Relaxed structures: Fe(110) on ZrC(001) (rock salt structure)

The metal film is strained to fit the substrate, and the learned potential PET-MAD placed it. DFT then relaxed the substrate's upper half and the film's two nearest planes, with the rest of the film rigid.

The interface (32 C, 60 Fe and 32 Zr atoms), relaxed in r2SCAN+rVV10:
124
Lattice="3.3255 6.651 0 -9.9766 6.651 0 0 0 25.7146" pbc="T T F"
C 0 -0.001 5.5
C -3.325 3.325 5.5
C 0 3.325 5.5
C -6.651 6.65 5.5
C -3.325 6.65 5.5
C 0 6.65 5.5
C -6.651 9.976 5.5
C -3.325 9.976 5.5
Zr -1.663 1.663 5.564
Zr -4.988 4.988 5.564
Zr -1.663 4.988 5.564
Zr 1.663 4.988 5.564
Zr -8.314 8.314 5.564
Zr -4.988 8.314 5.564
Zr -1.663 8.314 5.564
Zr -4.988 11.639 5.564
Zr 0 0 7.835
C -1.663 1.663 7.835
Zr -3.325 3.325 7.835
Zr 0 3.325 7.835
C -4.988 4.988 7.835
C -1.663 4.988 7.835
C 1.663 4.988 7.835
Zr -6.651 6.651 7.835
Zr -3.325 6.651 7.835
Zr 0 6.651 7.835
C -8.314 8.314 7.835
C -4.988 8.314 7.835
C -1.663 8.314 7.835
Zr -6.651 9.977 7.835
Zr -3.325 9.977 7.835
C -4.988 11.639 7.835
Zr -1.664 1.665 10.098
Zr -4.996 4.988 10.125
Zr 1.672 4.986 10.149
Zr -8.322 8.314 10.145
Zr -1.655 8.314 10.128
Zr -4.988 11.64 10.102
C 0 0.002 10.189
C -3.328 3.317 10.183
C -0.003 3.314 10.186
Zr -1.663 4.986 10.155
C -6.66 6.636 10.182
C -3.323 6.648 10.181
C 0.007 6.664 10.183
Zr -4.988 8.311 10.16
C -6.647 9.984 10.187
C -3.325 9.987 10.182
Zr -3.346 3.349 12.441
Zr -0.012 3.353 12.442
Zr 0.016 6.623 12.434
Zr -6.671 6.678 12.432
Zr -3.328 6.655 12.424
Zr -6.641 9.945 12.443
Zr -3.302 9.946 12.437
Zr -6.648 13.296 12.456
C -1.661 4.985 12.694
C -4.989 8.309 12.663
C 1.666 5.006 12.765
C -8.322 8.29 12.815
C -4.993 4.968 12.901
C -1.658 8.335 12.875
C -1.673 1.666 13.096
C -4.977 11.637 13.074
Fe -0.236 1.888 14.722
Fe -1.953 3.655 14.691
Fe 0.927 4.261 14.735
Fe -6.7 5.055 14.693
Fe -3.855 5.41 14.741
Fe -1.13 5.874 14.698
Fe 1.832 6.45 14.691
Fe -8.44 6.785 14.689
Fe -5.462 7.324 14.697
Fe -2.712 7.818 14.746
Fe 0.087 8.187 14.698
Fe -7.494 8.96 14.743
Fe -4.652 9.552 14.693
Fe -1.646 9.947 14.685
Fe -6.343 11.351 14.738
Fe -1.745 1.726 16.723
Fe -3.513 3.493 16.687
Fe -0.624 3.934 16.7
Fe -5.287 5.279 16.715
Fe -2.413 5.718 16.715
Fe 0.455 6.175 16.691
Fe -7.046 7.044 16.691
Fe -4.177 7.497 16.713
Fe -1.306 7.937 16.716
Fe -8.834 8.822 16.721
Fe -5.964 9.283 16.705
Fe -3.083 9.727 16.687
Fe -7.733 11.047 16.723
Fe -4.846 11.495 16.723
Fe -6.623 13.264 16.691
Fe -0.302 1.945 18.702
Fe -2.076 3.719 18.702
Fe 0.806 4.162 18.702
Fe -6.731 5.049 18.702
Fe -3.849 5.492 18.702
Fe -0.967 5.936 18.702
Fe 1.915 6.379 18.702
Fe -8.505 6.822 18.702
Fe -5.623 7.266 18.702
Fe -2.741 7.709 18.702
Fe 0.141 8.153 18.702
Fe -7.396 9.04 18.702
Fe -4.514 9.483 18.702
Fe -1.632 9.926 18.702
Fe -6.288 11.257 18.702
Fe -1.743 1.723 20.721
Fe -3.517 3.497 20.721
Fe -0.635 3.94 20.721
Fe -5.29 5.271 20.721
Fe -2.408 5.714 20.721
Fe 0.474 6.157 20.721
Fe -7.064 7.044 20.721
Fe -4.182 7.488 20.721
Fe -1.3 7.931 20.721
Fe -8.838 8.818 20.721
Fe -5.955 9.261 20.721
Fe -3.073 9.705 20.721
Fe -7.729 11.035 20.721
Fe -4.847 11.478 20.721
Fe -6.621 13.252 20.721

The substrate's slab alone (32 C and 32 Zr atoms), relaxed in r2SCAN+rVV10:
64
Lattice="3.3255 6.651 0 -9.9766 6.651 0 0 0 25.7146" pbc="T T F"
C 0 -0.001 5.5
C -3.325 3.325 5.5
C 0 3.325 5.5
C -6.651 6.65 5.5
C -3.325 6.65 5.5
C 0 6.65 5.5
C -6.651 9.976 5.5
C -3.325 9.976 5.5
Zr -1.663 1.663 5.564
Zr -4.988 4.988 5.564
Zr -1.663 4.988 5.564
Zr 1.663 4.988 5.564
Zr -8.314 8.314 5.564
Zr -4.988 8.314 5.564
Zr -1.663 8.314 5.564
Zr -4.988 11.639 5.564
Zr 0 0 7.835
C -1.663 1.663 7.835
Zr -3.325 3.325 7.835
Zr 0 3.325 7.835
C -4.988 4.988 7.835
C -1.663 4.988 7.835
C 1.663 4.988 7.835
Zr -6.651 6.651 7.835
Zr -3.325 6.651 7.835
Zr 0 6.651 7.835
C -8.314 8.314 7.835
C -4.988 8.314 7.835
C -1.663 8.314 7.835
Zr -6.651 9.977 7.835
Zr -3.325 9.977 7.835
C -4.988 11.639 7.835
C 0 0 10.193
Zr -1.663 1.663 10.163
C -3.325 3.325 10.193
C 0 3.325 10.193
Zr -4.988 4.988 10.163
Zr -1.663 4.988 10.163
Zr 1.663 4.988 10.163
C -6.651 6.651 10.193
C -3.325 6.651 10.193
C 0 6.651 10.193
Zr -8.314 8.314 10.163
Zr -4.988 8.314 10.163
Zr -1.663 8.314 10.163
C -6.651 9.977 10.193
C -3.325 9.977 10.193
Zr -4.988 11.639 10.163
Zr 0 0 12.446
Zr -3.326 3.325 12.446
Zr 0 3.326 12.446
Zr -6.651 6.651 12.446
Zr -3.326 6.651 12.446
Zr 0 6.651 12.446
Zr -6.651 9.977 12.446
Zr -3.326 9.977 12.446
C -1.663 1.663 12.506
C -4.988 4.989 12.506
C -1.663 4.989 12.506
C 1.663 4.989 12.506
C -8.314 8.314 12.506
C -4.988 8.314 12.506
C -1.663 8.314 12.506
C -4.988 11.64 12.506

The strained film alone (60 Fe atoms), relaxed in r2SCAN+rVV10:
60
Lattice="3.3255 6.651 0 -9.9766 6.651 0 0 0 25.7146" pbc="T T F"
Fe -0.358 2.348 14.705
Fe -5.013 3.679 14.705
Fe -2.131 4.122 14.705
Fe 0.751 4.565 14.705
Fe -6.787 5.452 14.705
Fe -3.905 5.896 14.705
Fe -1.023 6.339 14.705
Fe 1.859 6.782 14.705
Fe -8.561 7.226 14.705
Fe -5.678 7.669 14.705
Fe -2.796 8.113 14.705
Fe 0.086 8.556 14.705
Fe -7.452 9.443 14.705
Fe -4.57 9.886 14.705
Fe -6.344 11.66 14.705
Fe -0.026 0.36 16.661
Fe -1.799 2.134 16.661
Fe 1.083 2.577 16.661
Fe -3.573 3.908 16.661
Fe -0.691 4.351 16.661
Fe 2.191 4.794 16.661
Fe -5.346 5.681 16.661
Fe -2.464 6.125 16.661
Fe 0.418 6.568 16.661
Fe -7.12 7.455 16.661
Fe -4.238 7.898 16.661
Fe -1.356 8.342 16.661
Fe -6.012 9.672 16.661
Fe -3.129 10.115 16.661
Fe -4.903 11.889 16.661
Fe -0.361 2.378 18.661
Fe -5.017 3.708 18.661
Fe -2.135 4.151 18.661
Fe 0.747 4.595 18.661
Fe -6.79 5.482 18.661
Fe -3.908 5.925 18.661
Fe -1.026 6.368 18.661
Fe 1.856 6.812 18.661
Fe -8.564 7.255 18.661
Fe -5.682 7.699 18.661
Fe -2.8 8.142 18.661
Fe 0.082 8.585 18.661
Fe -7.456 9.472 18.661
Fe -4.574 9.916 18.661
Fe -6.347 11.689 18.661
Fe -0.029 0.382 20.68
Fe -1.802 2.156 20.68
Fe 1.08 2.599 20.68
Fe -3.576 3.93 20.68
Fe -0.694 4.373 20.68
Fe 2.188 4.816 20.68
Fe -5.349 5.703 20.68
Fe -2.467 6.147 20.68
Fe 0.415 6.59 20.68
Fe -7.123 7.477 20.68
Fe -4.241 7.92 20.68
Fe -1.359 8.364 20.68
Fe -6.015 9.694 20.68
Fe -3.132 10.137 20.68
Fe -4.906 11.911 20.68
